Relaxed crystal structures

Tl8PbSnTe6 (I4/m), relaxed in r2SCAN+rVV10:
{"group": "I4/m", "cell": {"a": 8.846, "c": 13.09}, "sites": [["Tl", "16i", 0.1439, 0.3523, 0.3393], ["Pb", "2a", 0, 0, 0], ["Sn", "2b", 0, 0, 0.5], ["Te", "4e", 0, 0, 0.2528], ["Te", "8h", 0.1678, 0.3375, 0]]}

Tl8BaSnTe6 (I4/m), relaxed in r2SCAN+rVV10:
{"group": "I4/m", "cell": {"a": 8.979, "c": 13.298}, "sites": [["Tl", "16i", 0.1289, 0.3365, 0.3392], ["Ba", "2a", 0, 0, 0], ["Sn", "2b", 0, 0, 0.5], ["Te", "4e", 0, 0, 0.2606], ["Te", "8h", 0.1727, 0.3465, 0]]}

Tl9InTe6 (I4/m), relaxed in r2SCAN+rVV10:
{"group": "I4/m", "cell": {"a": 8.898, "c": 12.811}, "sites": [["Tl", "16i", 0.1484, 0.355, 0.34], ["Tl", "2a", 0, 0, 0], ["In", "2b", 0, 0, 0.5], ["Te", "4e", 0, 0, 0.2682], ["Te", "8h", 0.1752, 0.3517, 0]]}

Tl8PbInTe6 (I4/m), relaxed in r2SCAN+rVV10:
{"group": "I4/m", "cell": {"a": 8.894, "c": 12.845}, "sites": [["Tl", "16i", 0.143, 0.3508, 0.3397], ["Pb", "2a", 0, 0, 0], ["In", "2b", 0, 0, 0.5], ["Te", "4e", 0, 0, 0.255], ["Te", "8h", 0.1643, 0.3374, 0]]}

Tl8BaCaTe6 (I4/m), relaxed in r2SCAN+rVV10:
{"group": "I4/m", "cell": {"a": 8.995, "c": 13.217}, "sites": [["Tl", "16i", 0.13, 0.338, 0.3384], ["Ba", "2a", 0, 0, 0], ["Ca", "2b", 0, 0, 0.5], ["Te", "4e", 0, 0, 0.2617], ["Te", "8h", 0.1739, 0.3458, 0]]}

Tl10Sb9Te20 (I4/m), relaxed in r2SCAN+rVV10:
{"group": "I4/m", "cell": {"a": 16.288, "c": 19.336}, "sites": [["Tl", "8h", 0.3785, 0.9262, 0], ["Tl", "16i", 0.1894, 0.9537, 0.1703], ["Tl", "16i", 0.2684, 0.3429, 0.1721], ["Sb", "8h", 0.2353, 0.1554, 0], ["Sb", "8h", 0.4537, 0.3106, 0], ["Sb", "16i", 0.4198, 0.1146, 0.1704], ["Sb", "4e", 0, 0, 0.3296], ["Te", "2a", 0, 0, 0], ["Te", "2b", 0, 0, 0.5], ["Te", "4e", 0, 0, 0.1832], ["Te", "8h", 0.1806, 0.9558, 0], ["Te", "8h", 0.4235, 0.1253, 0], ["Te", "8h", 0.2731, 0.3394, 0], ["Te", "16i", 0.2424, 0.1447, 0.1566], ["Te", "16i", 0.3913, 0.9299, 0.1731], ["Te", "16i", 0.4624, 0.31, 0.158]]}

KTl8SbTe6 (I4/m), relaxed in r2SCAN+rVV10:
{"group": "I4/m", "cell": {"a": 8.885, "c": 13.276}, "sites": [["Tl", "16i", 0.1387, 0.3456, 0.34], ["K", "2a", 0, 0, 0], ["Sb", "2b", 0, 0, 0.5], ["Te", "4e", 0, 0, 0.2667], ["Te", "8h", 0.1786, 0.3521, 0]]}

KTl8ScTe6 (I4/m), relaxed in r2SCAN+rVV10:
{"group": "I4/m", "cell": {"a": 8.871, "c": 13.105}, "sites": [["Tl", "16i", 0.1406, 0.348, 0.3391], ["K", "2a", 0, 0, 0], ["Sc", "2b", 0, 0, 0.5], ["Te", "4e", 0, 0, 0.2752], ["Te", "8h", 0.1863, 0.3558, 0]]}

KTl8YTe6 (I4/m), relaxed in r2SCAN+rVV10:
{"group": "I4/m", "cell": {"a": 8.912, "c": 13.192}, "sites": [["Tl", "16i", 0.1435, 0.3503, 0.3392], ["K", "2a", 0, 0, 0], ["Y", "2b", 0, 0, 0.5], ["Te", "4e", 0, 0, 0.2669], ["Te", "8h", 0.1789, 0.3512, 0]]}
